Relaxed structures: amorphous P15Ge8Te42Se35

A learned potential made each cell by melting and quenching, and DFT then relaxed it at 0 K.

A cell of the glass, with its volume free (Ge8P14Se34Te41), relaxed in r2SCAN+rVV10:
97
Lattice="14.563 0 0 0 14.563 0 0 0 14.563" pbc="T T T"
Se 9.201 2.83 0.143
Te 1.382 0.572 0.256
Se 12.956 1.703 0.642
Se 8.624 7.17 0.56
Se 1.51 6.677 0.833
Te 13.37 4.204 1.102
Ge 6.3 7.093 1.094
Se 5.322 4.93 1.246
P 4.906 11.637 1.329
Ge 10.707 1.568 1.475
P 6.802 12.764 1.531
Te 6.493 0.687 1.701
Ge 11.708 9.83 1.804
Se 10.481 13.847 2.2
Te 0.677 10.595 2.32
Se 12.605 7.65 2.36
Se 13.004 11.762 2.365
Te 1.97 2.913 2.494
Se 9.563 9.827 2.893
Se 6.383 8.287 3.146
Te 9.406 5.137 3.154
Te 3.634 12.855 3.211
Te 6.331 3.978 3.401
Te 1.187 6.698 3.449
P 4.133 8.453 3.392
Te 13.927 0.376 3.633
Te 4.205 1.932 3.58
Se 10.751 2.228 3.779
P 11.273 6.784 3.95
P 11.38 0.037 4.181
Se 3.604 6.387 4.178
Te 7.153 0.692 4.549
P 9.811 8.316 4.553
Te 5.81 12.771 4.908
Te 4.285 9.817 5.512
Te 13.764 2.902 5.68
Te 0.788 13.751 5.669
Se 12.835 10.149 5.937
Te 8.865 11.27 5.932
Te 9.149 4.902 5.984
Se 3.177 3.215 6.056
P 10.812 9.56 6.1
Te 0.954 7.911 6.528
P 13.355 6.617 6.735
Te 1.442 1.619 7.087
Te 9.664 2.456 7.143
Te 5.838 8.134 7.134
Te 5.615 4.031 7.407
Se 3.978 0.212 7.711
Te 7.009 1.444 7.682
Se 14.003 4.659 7.705
Se 10.404 8.253 7.901
Se 2.59 11.422 7.994
Te 2.411 6.225 8.238
Te 7.759 11.172 8.43
Te 11.152 13.236 8.382
P 12.607 7.816 8.51
Te 7.585 5.617 8.821
Se 4.078 7.988 8.981
P 4.116 13.022 9.044
Te 12.683 0.839 9.115
Se 14.097 11.509 9.13
Te 8.547 13.704 9.469
Se 11.945 6.072 9.834
P 1.595 11.377 9.987
Te 4.412 3.425 10.248
Te 0.886 2.3 10.643
Ge 6.97 3.945 10.722
Te 9.119 2.37 10.834
Se 2.565 13.287 10.798
Te 12.405 11.207 11.058
Se 5.869 14.406 11.062
Se 1.851 9.644 11.208
Se 5.812 10.655 11.17
Se 8.231 8.005 11.392
Te 0.364 4.824 11.497
P 11.627 7.274 11.764
Te 12.88 1.072 11.931
Ge 5.91 12.62 12.529
Se 10.86 5.421 12.842
Se 13.666 7.379 12.785
Ge 6.716 9.205 12.784
Se 3.93 3.434 12.882
Ge 8.637 6.241 12.931
Te 10.511 14.164 12.938
P 8.648 1.266 13.043
Se 6.884 4.679 12.977
Ge 13.444 9.751 13.015
Te 14.47 13.382 13.1
Te 3.82 0.924 13.522
Se 4.971 8.026 13.905
Se 11.25 9.97 14.038
Se 3.936 12.445 13.984
Te 1.167 10.562 14.078
P 7.685 12.6 14.106
Te 1.266 4.297 14.175
Se 8.026 10.37 14.413

A cell of the glass, with its volume free (Ge8P16Se36Te43), relaxed in r2SCAN+rVV10:
103
Lattice="14.8525 0 0 0 14.8525 0 0 0 14.8525" pbc="T T T"
Te 0.417 4.712 0.019
P 11.24 14.644 0.134
Se 12.021 9.418 0.558
Se 14.088 13.251 0.686
Te 7.716 12.972 0.892
Se 4.756 14.627 0.883
Te 7.285 2.88 1.105
P 3.409 1.57 1.153
Se 2.649 7.625 1.281
Te 9.579 9.173 1.431
Te 12.494 6.375 1.492
Te 1.709 13.618 1.458
P 0.259 10.196 1.734
Te 5.532 11.408 2.045
Te 1.85 5.211 2.331
Se 11.16 14.848 2.434
Te 6.602 5.209 2.51
P 13.102 9.571 2.565
Te 6.622 8.98 2.711
Ge 13.032 13.414 2.781
Te 0.045 2.818 2.939
Te 12.336 4.007 2.867
P 1.42 8.64 2.895
Te 9.07 5.82 3.504
Te 3.713 1.959 3.639
Se 12.278 11.34 3.696
Se 2.89 10.162 3.889
P 1.624 13.355 3.956
Te 4.907 14.419 4.345
P 1.012 11.3 4.499
Se 14.496 14.31 4.479
Se 7.336 0.32 4.656
Te 8.059 10.506 4.794
Se 10.115 2.317 5.116
P 14.784 6.168 5.29
Te 3.4 7.051 5.28
Se 0.023 2.609 5.538
Te 10.237 8.963 5.492
Ge 8.943 4.363 5.696
Se 3.007 4.533 5.792
Se 6.681 3.914 6.192
Se 12.772 6.214 6.328
P 0.794 4.492 6.48
Se 11.441 13.962 6.597
Ge 6.942 1.584 6.655
Se 6.624 7.422 6.686
Te 1.175 7.817 6.699
P 1.249 11.394 6.763
Te 6.125 9.894 6.99
Ge 10.515 1.267 7.228
Te 4.476 1.171 7.333
Ge 8.93 7.61 7.329
Se 13.877 11.038 7.311
Se 1.791 13.502 7.298
Se 9.906 5.458 7.593
Se 12.182 2.679 8.168
Ge 12.793 12.93 8.327
Se 8.496 1.257 8.47
P 9.8 11.018 8.556
Te 13.478 6.067 8.861
Se 4.245 8.882 8.915
Se 8.132 12.487 8.904
Se 4.698 5.183 9.095
Te 3.789 13.071 9.309
Ge 4.61 2.824 9.369
P 2.4 5.151 9.357
Te 9.424 8.747 9.647
Te 14.518 14.301 9.744
Se 2.251 2.822 9.774
Te 14.003 8.611 10.031
Se 11.451 11.734 9.955
Te 2.594 10.707 10.104
Ge 11.606 2.624 10.468
Se 6.176 2.046 10.933
Se 9.948 4.246 10.915
Te 6.012 8.717 10.911
Se 10.921 0.424 11.113
Te 8.199 13.294 11.336
Se 2.304 6.188 11.389
Se 13.756 3.077 11.451
P 12.872 14.342 11.719
Te 14.377 6.687 11.938
Te 6.977 5.059 12.05
Te 5.547 12.794 11.95
Te 1.373 12.193 12.461
Se 11.739 7.232 12.688
P 13.739 1.251 12.751
Te 3.875 8.896 12.767
Te 1.97 3.592 12.857
P 8.915 3.581 12.861
Te 13.945 10.57 12.956
Te 5.163 0.63 13.056
Te 1.332 0.805 13.105
Te 7.794 7.446 13.27
P 11.897 5.427 13.993
Te 8.672 10.844 14.283
Te 3.204 11.293 14.341
Se 12.363 1.825 14.435
Se 9.142 0.295 14.48
Se 9.786 4.821 14.63
Se 0.297 9.019 14.565
Te 4.844 3.314 14.71
Te 5.487 7.55 14.844

A cell of the glass, with its volume free (Ge8P14Se34Te41), relaxed in r2SCAN+rVV10:
97
Lattice="14.5297 0 0 0 14.5297 0 0 0 14.5297" pbc="T T T"
Ge 8.656 3.782 0.251
Ge 9.663 0.219 0.533
Te 7.684 7.316 0.581
Se 4.264 0.085 0.733
Te 1.889 8.854 0.975
Se 6.755 2.734 1.204
P 9.691 11.295 1.157
Te 13.642 13.909 1.179
Te 2.01 3.236 1.485
Te 13.817 3.759 1.529
Te 5.117 7.063 1.565
Te 13.559 10.433 1.711
Se 9.109 5.543 1.804
Te 12.562 7.623 1.824
Te 3.472 11.137 2.324
Se 8.173 10.468 2.62
Se 11.481 11.554 2.677
Te 6.991 12.79 3.012
Te 9.213 14.365 3.123
Se 10.681 3.236 3.291
Te 4.866 0.926 3.359
Te 13.981 5.721 3.438
Te 5.137 8.809 3.715
Te 2.303 14.315 3.693
Te 10.665 7.95 3.808
Te 12.834 1.15 4.303
Te 1.8 8.296 4.698
Te 2.071 11.08 4.733
Se 14.062 13.393 4.682
Se 3.334 4.73 4.839
Se 7.065 3.797 5.027
P 1.341 3.67 5.126
P 8.667 5.457 5.193
P 10.062 3.701 5.317
Te 12.137 9.678 5.396
Se 5.879 6.869 5.462
P 8.5 2.151 5.78
Te 2.043 1.247 6.115
Te 14.084 8.016 6.4
Te 4.68 1.59 6.495
Se 8.427 9.754 6.55
Se 5.029 11.065 6.574
Se 8.059 13.563 6.746
Se 11.642 3.897 6.829
Te 12.056 1.16 7.003
Te 12.8 12.689 6.999
Ge 3.114 5.384 7.125
Se 0.897 4.473 7.225
Ge 7.217 7.778 7.172
Se 8.831 6 7.415
P 3.483 12.558 7.392
Ge 7.155 11.487 7.571
Se 3.086 7.645 7.828
Se 8.056 2.338 8.01
Se 2.005 11.072 8.316
P 7.876 0.15 8.722
Se 4.702 4.694 8.726
Te 11.374 8.049 8.663
Te 0.577 13.033 9.121
Te 10.769 11.911 9.163
P 4.596 13.315 9.214
Se 6.349 8.017 9.39
P 4.416 6.839 9.552
Te 13.553 9.486 9.575
Se 2.709 1.56 9.928
Te 10.174 14.473 9.888
Te 14.329 2.327 9.979
Se 7.298 11.498 9.958
Se 12.203 3.977 10.156
P 4.993 11.414 10.295
P 2.791 13.942 10.308
Se 0.515 5.925 10.464
Te 10.183 6.765 10.874
Se 2.187 9.07 11.364
Se 8.094 2.567 11.5
Te 13.184 0.384 11.633
Te 5.658 1.846 11.737
P 13.462 4.816 11.8
Te 10.401 10.698 11.972
Ge 1.779 6.875 12.237
Te 13.069 10.132 12.199
P 5.222 12.429 12.285
P 3.37 13.665 12.526
Te 7.874 4.943 12.587
Se 12.049 6.527 12.551
Te 4.059 5.725 12.8
Se 1.69 12.341 13.284
Te 2.793 3.384 13.371
Ge 2.698 10.177 13.387
Se 5.026 10.68 13.709
Te 0.204 1.236 13.817
Se 7.872 13.94 13.756
Te 11.578 13.248 13.978
Ge 6.14 1.022 14.191
Se 0.479 6.88 14.179
Se 10.525 2.369 14.407
Se 10.206 9.491 14.459

A cell of the glass, with its volume free (Ge8P16Se36Te43), relaxed in r2SCAN+rVV10:
103
Lattice="14.8285 0 0 0 14.8285 0 0 0 14.8285" pbc="T T T"
Se 10.258 2.403 0.061
Te 4.323 3.022 0.17
Se 8.799 12.146 0.229
Te 4.158 5.777 0.494
Te 8.336 5.935 0.588
Te 1.679 1.72 0.832
Te 1.251 5.804 0.905
Te 4.971 9.121 0.903
Se 7.053 0.807 1.006
Te 13.547 1.049 0.952
Te 12.886 5.388 1.32
Te 12.617 10.847 1.307
Ge 2.387 12.845 1.494
P 9.013 1.428 1.582
Te 10.586 8.943 1.622
Se 3.401 0.06 2.043
Te 1.398 8.223 2.184
Te 6.833 3.949 2.348
Se 0.127 12.995 2.271
Ge 8.67 12.841 2.508
Te 7.056 8.255 2.6
Te 12.613 2.815 2.724
Se 10.216 14.656 2.704
P 9.102 3.048 3.141
Se 3.183 11.3 3.159
Se 6.482 13.138 3.325
Se 3.679 3.744 3.776
Te 12.55 7.836 4.036
Se 9.491 11.237 4.084
Se 0.237 4.498 4.16
Se 2.928 7.638 4.187
Ge 1.275 12.237 4.241
P 10.479 6.446 4.386
Te 6.841 5.69 4.581
Se 6.001 9.368 4.73
Ge 2.347 5.415 4.842
Ge 7.198 11.401 4.82
Se 8.427 1.707 4.888
Se 12.389 13.557 5.065
Se 2.039 14.24 5.352
Se 0.16 10.622 5.553
Te 11.224 4.457 5.783
Te 4.353 2.355 5.874
Se 9.612 7.948 5.854
Te 13.626 0.699 6.113
Ge 13.753 5.049 6.074
Te 6.958 3.365 6.268
Se 13.814 7.409 6.281
Ge 13.17 11.86 6.524
P 5.384 13.651 6.685
Se 3.686 10.602 6.91
Se 3.175 5.325 7.096
Se 7.142 12.276 7.05
Se 11.506 10.31 7.268
P 1.74 13.452 7.461
Se 14.825 3.608 7.613
Te 8.196 6.658 7.606
Te 11.496 1.608 7.769
P 3.756 12.552 7.8
Te 2.033 7.416 8.049
Te 5.904 0.696 8.183
Se 1.951 0.613 8.54
Te 7.627 9.141 8.609
Se 13.537 12.722 8.711
Te 4.824 8.457 8.836
Se 11.926 6.403 8.912
Te 9.309 3.493 9.432
P 12.188 10.977 9.352
Te 9.5 13.706 9.534
Te 13.297 2.585 9.617
Se 5.361 6.032 9.615
P 13.709 9.334 9.574
P 0.704 6.07 9.838
Se 3.756 12.377 10.046
Se 1.991 4.206 10.151
P 10.899 5.114 10.532
P 10.355 8.667 10.452
Ge 2.689 14.483 10.63
P 12.452 7.828 10.675
Te 7.656 12.025 10.689
Te 5.88 2.45 10.974
Se 0.335 10.142 11.148
Se 9.319 6.734 11.193
Te 11.302 13.358 11.598
Se 0.477 14.179 11.698
Te 11.994 1.17 11.988
Te 1.448 7.013 12.097
Te 9.475 2.414 12.2
Te 5.075 6.26 12.215
Te 3.577 1.538 12.342
P 2.38 4.695 12.355
Te 9.847 9.929 12.558
Te 6.496 13.676 12.58
P 13.938 11.185 12.779
Te 6.852 4.214 12.97
Te 0.334 3.216 13.299
Te 12.851 4.728 13.48
P 0.393 12.862 13.554
Se 6.176 10.14 13.739
Te 10.471 7.566 14.041
Se 2.497 12.145 14.016
Se 14.153 9.665 14.488
P 6.567 12.227 14.612

A cell of the glass, with its volume free (Ge8P14Se34Te41), relaxed in r2SCAN+rVV10:
97
Lattice="14.6003 0 0 0 14.6003 0 0 0 14.6003" pbc="T T T"
Se 10.717 14.2 0.18
Te 5.166 5.839 0.322
Se 9.086 5.999 0.524
Te 6.394 9.319 0.502
Te 4.078 3.337 0.789
Te 4.619 13.992 0.871
P 13.244 2.33 1.015
Se 14.509 4.234 1.008
Se 7.53 1.203 1.269
P 8.807 9.284 1.32
Te 12.094 10.641 1.383
P 9.637 11.379 1.511
P 14.525 13.66 1.486
Te 9.566 2.527 2.084
Te 2.21 9.339 2.126
P 0.206 1.179 2.167
Te 8.244 4.843 2.711
Te 12.117 7.554 2.733
Te 4.838 9.376 2.982
Te 12.998 12.569 3.171
Te 3.339 14.179 3.348
Ge 7.451 0.165 3.41
Se 6.887 12.441 3.489
P 4.462 1.821 3.75
Te 8.266 8.701 3.727
Ge 3.7 4.966 3.876
Se 1.413 6.062 3.926
Te 11.991 5.007 3.986
Se 9.686 14.415 4.104
P 9.024 12.187 4.337
Te 13.728 1.338 4.438
Se 1.303 10.064 4.419
Te 10.854 8.806 4.842
Se 6.307 1.449 5.052
Se 3.191 2.896 5.263
Ge 1.12 7.882 5.391
Se 5.37 6.12 5.489
P 4.234 8.015 5.569
Te 9.509 4.953 5.839
Te 1.217 0.381 6.041
Ge 13.099 5.647 6.303
Se 13.566 7.983 6.437
Se 5.373 9.723 6.413
Te 11.869 13.304 6.583
Te 8.515 12.48 6.794
Te 0.028 12.559 6.833
Se 0.475 4.43 6.915
Se 2.638 7.476 7.204
Te 9.475 10.061 7.703
Se 11.287 5.264 7.789
Se 7.719 4.754 7.869
Te 3.791 13.088 7.858
Se 9.534 1.55 7.981
Te 2.802 10.392 8.152
Te 12.05 11.117 8.295
Se 13.388 1.698 8.396
Se 6.297 1.484 8.531
Te 6.325 8.279 8.7
P 14.172 3.772 8.885
Se 4.271 4.889 8.873
P 8.06 2.853 9.137
Se 2.586 1.738 9.189
Ge 11.305 1.766 9.563
Te 6.72 10.872 9.674
Ge 4.698 2.721 9.752
Se 0.937 10.458 9.956
Te 12.914 6.737 10.193
P 1.187 3.19 10.296
Te 9.902 12.791 10.327
Se 2.505 5.089 10.46
Te 8.163 6.938 10.513
Te 3.59 13.745 10.53
Se 11.093 3.71 10.897
Te 12.15 9.232 11.004
Se 11.62 14.49 11.027
Se 7.775 13.786 11.341
Te 4.718 11.356 11.53
Se 3.535 7.977 11.946
Se 5.388 2.543 12.038
Ge 1.909 9.726 12.017
Te 0.075 6.046 12.208
Te 8.208 9.118 12.186
Se 13.717 12.371 12.671
Te 10.034 2.603 12.982
P 3.379 2.534 13.103
Te 10.721 8.567 13.317
Te 8.037 4.416 13.4
Se 13.784 1.542 13.53
Se 0.102 9.046 13.529
Se 2.484 11.417 13.639
Te 7.463 12.486 13.567
Se 2.947 0.388 13.735
P 9.912 12.167 14.044
Te 12.838 5.658 14.293
Te 2.848 7.202 14.349
P 0.273 11.213 14.296
Ge 13.066 13.997 14.272

A cell of the glass, with its volume free (Ge8P16Se36Te43), relaxed in r2SCAN+rVV10:
103
Lattice="14.8333 0 0 0 14.8333 0 0 0 14.8333" pbc="T T T"
Te 6.743 5.916 0.249
Te 0.71 9.847 0.308
Te 2.045 14.248 0.292
Te 8.457 8.099 0.437
Se 14.46 2.102 0.62
Te 4.46 8.848 0.701
Te 14.431 5.988 0.894
Se 1.78 7.52 0.988
Te 11.742 8.836 1.238
Te 5.329 11.359 1.412
Te 10.898 0.465 1.62
Se 5.225 0.805 1.857
Te 9.561 4.714 1.893
Te 13.054 11.611 2.267
Te 0.519 3.523 2.529
Te 8.699 14.006 2.701
Te 13.168 7.148 3.043
Te 4.223 7.562 3.098
Te 9.812 9.04 3.33
Te 2.247 11.457 3.422
Ge 6.902 0.974 3.531
Se 11.493 3.979 3.521
Te 0.096 13.236 3.643
Se 6.729 7.106 3.704
Se 12.263 0.57 3.819
Te 1.846 1.191 3.975
Te 3.228 3.701 4.141
P 10.569 2.052 4.346
Se 7.379 3.183 4.331
Se 6.751 11.617 4.402
Te 11.684 10.11 5.121
Se 5.792 0.157 5.489
Te 10.779 12.666 5.559
Se 3.207 11.637 5.758
P 6.517 7.713 5.876
Se 13.913 3.888 5.967
Se 10.532 6.056 6.015
Te 0.703 6.67 6.042
P 8.401 8.923 5.957
Ge 6.082 2.416 6.204
P 7.551 10.97 6.249
Se 14.665 10.259 6.342
Se 4.053 3.611 6.535
Se 2.791 8.11 6.465
Se 10.55 2.236 6.653
Te 1.46 0.695 6.767
P 7.118 5.825 6.887
P 1.884 10.137 6.854
Se 13.929 14.457 6.91
Ge 11.78 4.235 7.009
P 9.34 11.759 7.378
P 9.124 6.365 7.76
Se 6.109 10.583 7.954
Se 1.473 5.274 8.1
Se 9.147 8.618 8.087
Se 8.452 13.729 8.064
P 14.705 3.672 8.152
Se 7.188 2.534 8.335
Se 4.807 14.146 8.626
Se 5.76 6.211 8.651
Se 12.957 8.741 8.73
P 0.748 12.344 8.679
P 12.48 11.025 8.777
Te 12.611 0.425 8.99
Se 2.344 10.697 9.031
Se 12.768 4.607 9.112
Ge 6.587 12.647 9.069
Se 9.514 5.228 9.491
Ge 5.766 3.989 9.602
Se 1.574 14.198 9.824
Te 3.371 3.009 10.043
P 14.066 11.709 10.218
Se 10.743 11.188 10.279
P 3.638 13.435 10.458
Te 11.642 7.724 10.678
P 13.313 13.629 10.932
Te 10.327 1.996 11.016
Te 0.661 7.946 11.448
Te 7.615 8.109 11.397
Te 5.475 9.908 11.414
Se 6.869 12.053 11.391
P 11.259 13.055 11.476
Te 8.034 0.497 11.603
Te 0.464 2.013 11.718
Se 6.843 3.994 11.757
Se 4.23 0.202 11.936
Te 0.321 4.881 12.103
Se 3.964 6.649 12.119
Ge 2.904 4.498 12.166
Ge 6.287 6.162 12.496
Te 13.073 8.905 12.692
Te 1.995 10.04 12.711
Te 11.7 2.568 13.31
Se 10.604 10.263 13.592
P 11.251 12.414 13.687
Te 4.313 13.221 13.814
Ge 1.583 1.755 14.044
Se 3.296 3.432 14.3
Te 8.436 14.454 14.269
Te 10.988 5.026 14.405
Te 13.649 12.567 14.465
Te 6.522 1.64 14.687
Te 7.727 10.871 14.768
